Relaxed structures from a DFT study of the aqueous cleavage of the Ge-O bond of Ge(OH)3-OGe(OH)3 (a cluster model of GeO2) by HF with H3O⁺; 3 further explicit waters, its parts already together

They can include metastable forms and fragments. Learned potentials proposed many of the starting structures.

The reactants' complex (1 F, 2 Ge, 16 H and 11 O atoms, charge +1, singlet), relaxed in B3LYP-D4 in a continuum of water:
30
pbc="F F F"
O 1.036 1.004 1.809
Ge 1.835 0.292 0.386
O 2.056 -1.444 0.727
O 3.348 1.106 -0.028
O 0.871 0.382 -1.081
Ge -0.831 0.719 -1.462
O -1.807 -0.752 -1.511
O -0.911 1.322 -3.117
O -1.546 1.801 -0.24
F -1.96 -1.814 0.977
O -0.29 -2.976 -2.206
O -1.532 0.344 1.972
O 0.257 3.477 0.936
O 0.059 -3.083 0.323
H 0.836 1.961 1.637
H 2.603 -1.627 1.511
H 3.983 1.111 0.708
H -1.964 -1.131 -0.61
H -0.272 2.033 -3.293
H -0.915 2.498 0.083
H -0.099 4.153 1.535
H -0.781 -2.581 0.654
H -0.896 -2.199 -2.179
H -0.81 -3.704 -2.581
H -1.71 -0.635 1.591
H -1.731 0.956 1.199
H 0.903 3.939 0.378
H -0.539 0.46 2.075
H -0.04 -3.129 -0.702
H 0.847 -2.481 0.51

The products' complex (1 F, 2 Ge, 16 H and 11 O atoms, charge +1, singlet), relaxed in B3LYP-D4 in a continuum of water:
30
pbc="F F F"
O -0.345 2.673 -1.082
Ge -0.47 1.126 -1.94
O -1.706 0.089 -1.185
O -0.886 1.439 -3.631
O 1.125 0.353 -2.007
Ge 2.027 0.864 1.34
O 0.603 1.902 1.595
O 1.525 -0.82 1.484
O 2.904 1.235 -0.131
F 3.14 1.191 2.651
O -1.288 -2.48 -0.444
O -0.951 -1.536 1.925
O -1.911 0.794 1.487
O 1.372 -2.079 -0.847
H -0.057 2.539 -0.155
H -1.899 0.389 -0.263
H -1.749 1.873 -3.736
H 0.027 -1.277 1.876
H 1.155 -0.583 -1.674
H 2.338 1.005 -0.916
H 0.803 2.729 2.069
H -1.534 -1.624 -0.879
H -1.966 -3.133 -0.676
H 1.973 -2.759 -1.188
H -1.14 -2.017 1.04
H -1.443 -0.64 1.851
H -1.098 1.333 1.631
H -2.63 1.217 1.982
H 1.607 -1.321 0.618
H 0.475 -2.482 -0.792

An intermediate (1 F, 2 Ge, 16 H and 11 O atoms, charge +1, singlet), relaxed in B3LYP-D4 in a continuum of water:
30
pbc="F F F"
O -2.509 0.449 2.557
Ge -1.472 -0.09 1.224
O -0.138 -0.997 1.936
O -2.337 -1.158 0.088
O -1.024 1.298 0.243
Ge 0.453 1.933 -0.502
O 0.417 3.599 -1.117
O 1.803 0.813 -0.908
O -0.367 1.448 -2.288
F 1.25 2.422 1.095
O 1.612 0.619 3.093
O -1.197 -1.055 -2.345
O 1.14 -2.876 0.487
O 1.253 -1.604 -1.687
H -3.239 1.017 2.258
H 0.592 -3.675 0.439
H -2.64 -1.992 0.484
H 0.83 4.203 -0.479
H 2.483 0.819 -0.213
H 0.203 1.604 -3.061
H 1.532 1.365 2.46
H 0.514 -0.416 2.433
H 1.314 0.974 3.945
H 1.208 -2.177 -0.813
H -0.717 0.507 -2.363
H -1.732 -1.195 -1.521
H 0.644 -2.241 1.068
H 0.303 -1.507 -2.022
H -1.698 -1.42 -3.091
H 1.521 -0.667 -1.4

An intermediate (1 F, 2 Ge, 16 H and 11 O atoms, charge +1, singlet), relaxed in B3LYP-D4 in a continuum of water:
30
pbc="F F F"
O -2.287 -0.134 1.979
Ge -1.398 -0.445 0.476
O -0.051 -1.469 1.033
O -2.393 -1.236 -0.779
O -0.838 1.049 -0.243
Ge 0.666 1.527 -1.111
O 2.051 0.38 -1.268
O 0.698 3.236 -1.63
O 0.074 0.951 -2.807
F 1.443 2.066 0.583
O 1.399 0.276 2.395
O -0.688 -1.395 -2.853
O 1.227 -2.184 -1.274
O -0.54 0.89 3.889
H -3.093 0.393 1.848
H 0.441 -1.866 0.268
H -2.816 -2.059 -0.478
H 2.663 0.493 -0.524
H 0.994 3.807 -0.903
H -0.625 1.525 -3.157
H 1.464 1.024 1.717
H 0.991 -0.497 1.891
H 0.655 0.552 3.077
H -1.274 0.533 3.334
H -0.375 -0.348 -2.876
H -1.459 -1.421 -2.219
H 1.698 -1.31 -1.314
H 1.887 -2.877 -1.428
H 0.058 -1.856 -2.348
H -0.571 0.393 4.722

An intermediate (1 F, 2 Ge, 16 H and 11 O atoms, charge +1, singlet), relaxed in B3LYP-D4 in a continuum of water:
30
pbc="F F F"
O -2.094 0.358 -1.003
Ge -0.583 1.065 -1.608
O -0.454 0.753 -3.333
O -0.397 2.797 -1.37
O 0.79 0.271 -0.721
Ge 1.923 0.892 0.826
O 0.608 2.09 1.133
O 1.697 -0.778 1.474
O 3.259 1.246 -0.294
F 2.91 1.433 2.257
O -1.59 -2.343 -0.542
O -0.758 -1.538 1.768
O -1.778 0.823 1.714
O 1.004 -2.165 -1.431
H -2.193 0.546 -0.038
H -0.848 -0.096 -3.594
H -0.056 2.94 -0.46
H 0.23 -1.309 1.651
H 0.94 -0.711 -1.012
H 2.999 1.056 -1.21
H 0.872 2.726 1.819
H -1.95 -1.48 -0.853
H -2.306 -2.993 -0.614
H 1.116 -2.251 -2.391
H -1.088 -1.947 0.894
H -1.226 -0.632 1.843
H -0.976 1.395 1.639
H -2.337 1.198 2.412
H 2.209 -0.904 2.291
H 0.077 -2.441 -1.246
